Relaxed surfaces of CaLaTl2 (Fm-3m)

Miller indices refer to the conventional cell with roughly a = 7.8 Å. A slab's termination, or an adsorbate's site, needn't be the most stable one. Unless it was free, the lattice is the bulk crystal's, which may come from another functional.

A (110) slab with N added as an adsorbate (3 Ca, 3 La, 1 N and 6 Tl atoms), relaxed in RPBE with the first 8 atoms held:
13
Lattice="5.6695 0 0 0 8.0179 0 0 0 21.3095" pbc="T T F"
Ca 0 0 6.546
Tl 2.835 2.046 6.48
Tl 2.835 5.972 6.48
La 0 4.009 6.746
La 2.835 0 9.405
Tl 0 1.972 9.405
Ca 2.835 4.009 9.405
Tl 0 6.046 9.405
Tl 3.108 1.949 12.14
Tl 3.158 6.143 12.184
Ca 0.253 7.946 12.442
La 0.207 4.152 12.634
N 5.25 5.99 13.255

A (110) slab with N added as an adsorbate (3 Ca, 3 La, 1 N and 6 Tl atoms), relaxed in RPBE with the first 8 atoms held:
13
Lattice="5.6695 0 0 0 8.0179 0 0 0 21.3095" pbc="T T F"
Ca 0 0 6.546
Tl 2.835 2.046 6.48
Tl 2.835 5.972 6.48
La 0 4.009 6.746
La 2.835 0 9.405
Tl 0 1.972 9.405
Ca 2.835 4.009 9.405
Tl 0 6.046 9.405
Tl 2.835 1.941 12.132
Tl 2.835 6.091 12.226
Ca 0 7.976 12.397
La 0 4.105 12.719
N 0 6.006 13.33

A (110) slab (3 Ca, 3 La and 6 Tl atoms), relaxed in RPBE with the first 8 atoms held:
12
Lattice="5.6695 0 0 0 8.0179 0 0 0 21.3095" pbc="T T F"
Ca 0 0 6.546
Tl 2.835 2.046 6.48
Tl 2.835 5.972 6.48
La 0 4.009 6.746
La 2.835 0 9.405
Tl 0 1.972 9.405
Ca 2.835 4.009 9.405
Tl 0 6.046 9.405
La 5.658 4.006 12.066
Tl 2.824 2.034 12.336
Tl 2.823 5.978 12.338
Ca 5.662 8.016 12.274
